Relaxed surfaces of CoSi (P213)

Miller indices refer to the conventional cell with roughly a = 4.4 Å. A slab's termination, or an adsorbate's site, needn't be the most stable one. Unless it was free, the lattice is the bulk crystal's, which may come from another functional.

A (100) slab (12 Co and 12 Si atoms), relaxed in r2SCAN:
24
Lattice="4.383 0 0 0 4.383 0 0 0 25.8919" pbc="T T F"
Si 1.483 2.789 7.113
Co 0.675 0.608 7.155
Si 2.87 0.665 7.732
Co 3.712 2.821 7.944
Si 0.687 1.499 9.245
Co 1.564 3.727 9.231
Co 2.822 1.556 10.111
Si 3.702 3.704 10.056
Co 0.641 0.64 11.397
Si 1.51 2.876 11.446
Si 2.88 0.686 12.255
Co 3.752 2.828 12.306
Si 0.688 1.505 13.636
Co 1.561 3.746 13.586
Si 3.701 3.698 14.446
Co 2.832 1.551 14.495
Co 0.631 0.635 15.781
Si 1.511 2.87 15.836
Si 2.879 0.692 16.647
Co 3.756 2.847 16.661
Co 1.52 3.754 17.948
Si 0.678 1.526 18.16
Co 2.866 1.584 18.737
Si 3.675 3.785 18.779

A (110) slab (16 Co and 16 Si atoms), relaxed in r2SCAN:
32
Lattice="4.383 0 0 0 6.1985 0 0 0 26.0278" pbc="T T F"
Si 1.557 1.41 7.062
Si 0.636 5.187 7.609
Co 3.77 0.875 7.656
Co 2.783 4.722 8.289
Co 0.649 3.065 8.451
Si 2.888 2.563 8.987
Co 1.563 0.663 9.214
Si 3.702 0 9.734
Si 1.5 4.622 10.099
Si 0.678 2.137 10.675
Co 3.751 3.986 10.691
Co 2.815 1.548 11.344
Co 0.639 6.195 11.604
Co 1.558 3.752 12.231
Si 2.878 5.62 12.235
Si 3.697 3.096 12.813
Si 1.506 1.553 13.215
Co 3.749 0.896 13.797
Si 0.686 5.227 13.793
Co 2.831 4.653 14.424
Co 0.624 3.101 14.683
Co 1.559 0.663 15.337
Si 2.869 2.511 15.353
Si 3.691 0.027 15.928
Si 1.51 4.649 16.294
Co 3.755 3.986 16.813
Si 0.697 2.086 17.041
Co 2.841 1.583 17.577
Co 0.591 6.126 17.738
Co 1.579 3.773 18.372
Si 2.827 5.661 18.419
Si 3.749 3.238 18.966

A (210) slab (24 Co and 24 Si atoms), relaxed in r2SCAN:
48
Lattice="4.383 0 0 0 9.8006 0 0 0 24.4337" pbc="T T F"
Si 0.643 7.87 7.014
Si 1.594 0.677 7.248
Co 1.573 3.001 7.166
Si 3.732 2.283 7.289
Co 0.616 5.606 7.288
Si 2.835 4.893 7.439
Co 2.797 7.198 7.496
Co 3.79 9.704 7.624
Si 0.655 3.988 8.939
Co 1.588 8.968 9.013
Co 0.648 1.675 9.17
Si 1.493 6.532 9.192
Si 3.717 8.144 9.324
Co 2.798 3.218 9.425
Si 2.898 0.935 9.567
Co 3.714 5.744 9.564
Si 0.688 0.055 10.936
Co 1.542 5.038 10.948
Co 0.637 7.55 11.108
Si 1.496 2.64 11.184
Si 3.689 4.232 11.29
Co 2.832 9.094 11.368
Co 3.743 1.838 11.521
Si 2.876 6.797 11.535
Co 1.552 1.102 12.913
Si 0.685 5.944 12.899
Co 0.641 3.647 13.065
Si 1.497 8.509 13.144
Si 3.687 0.3 13.249
Co 2.828 5.191 13.326
Si 2.879 2.886 13.498
Co 3.734 7.703 13.486
Si 0.707 2.005 14.867
Co 1.523 6.997 14.87
Co 0.607 9.523 15.009
Si 1.526 4.597 15.11
Si 3.685 6.209 15.242
Co 2.84 1.265 15.264
Co 3.78 3.773 15.421
Si 2.846 8.753 15.495
Co 1.599 3.036 16.81
Co 0.606 5.543 16.938
Si 0.643 7.848 16.995
Si 1.541 0.658 17.144
Co 2.807 7.135 17.146
Si 3.785 2.263 17.186
Co 3.765 9.74 17.267
Si 2.835 4.871 17.42

A (201) slab (24 Co and 24 Si atoms), relaxed in r2SCAN:
48
Lattice="4.383 0 0 0 9.8006 0 0 0 26.8817" pbc="T T F"
Si 1.554 2.188 7.162
Co 3.749 1.885 7.863
Co 0.67 4.13 8.104
Si 0.623 0.06 8.385
Si 2.864 3.959 8.592
Si 1.48 6.09 8.966
Co 2.782 9.614 9.166
Co 1.581 2.112 9.419
Co 3.717 5.736 9.759
Co 0.651 8.078 9.808
Si 3.709 1.67 10.103
Si 0.684 3.996 10.36
Si 2.879 7.769 10.499
Si 1.508 0.278 10.924
Co 2.823 3.644 11.158
Co 1.556 6.011 11.295
Co 3.764 9.648 11.671
Co 0.644 2.246 11.88
Si 3.697 5.591 12.041
Si 0.687 7.886 12.232
Si 2.884 1.899 12.644
Si 1.512 4.247 12.92
Co 2.818 7.548 13.058
Co 1.568 0.118 13.21
Co 3.759 3.802 13.671
Co 0.626 6.173 13.824
Si 3.703 9.474 13.962
Si 0.693 2.021 14.238
Si 2.879 5.835 14.65
Si 1.506 8.13 14.841
Co 2.836 1.674 15.002
Co 1.573 4.073 15.21
Co 3.748 7.71 15.586
Co 0.631 0.277 15.724
Si 3.7 3.642 15.957
Si 0.687 5.952 16.382
Si 2.876 9.724 16.522
Si 1.518 2.25 16.779
Co 2.842 5.643 17.074
Co 1.526 7.985 17.123
Co 3.773 1.809 17.462
Co 0.591 4.107 17.715
Si 3.671 7.63 17.916
Si 0.673 9.762 18.289
Si 2.814 3.86 18.496
Co 2.861 9.591 18.777
Co 1.557 2.035 19.018
Si 3.746 1.732 19.72
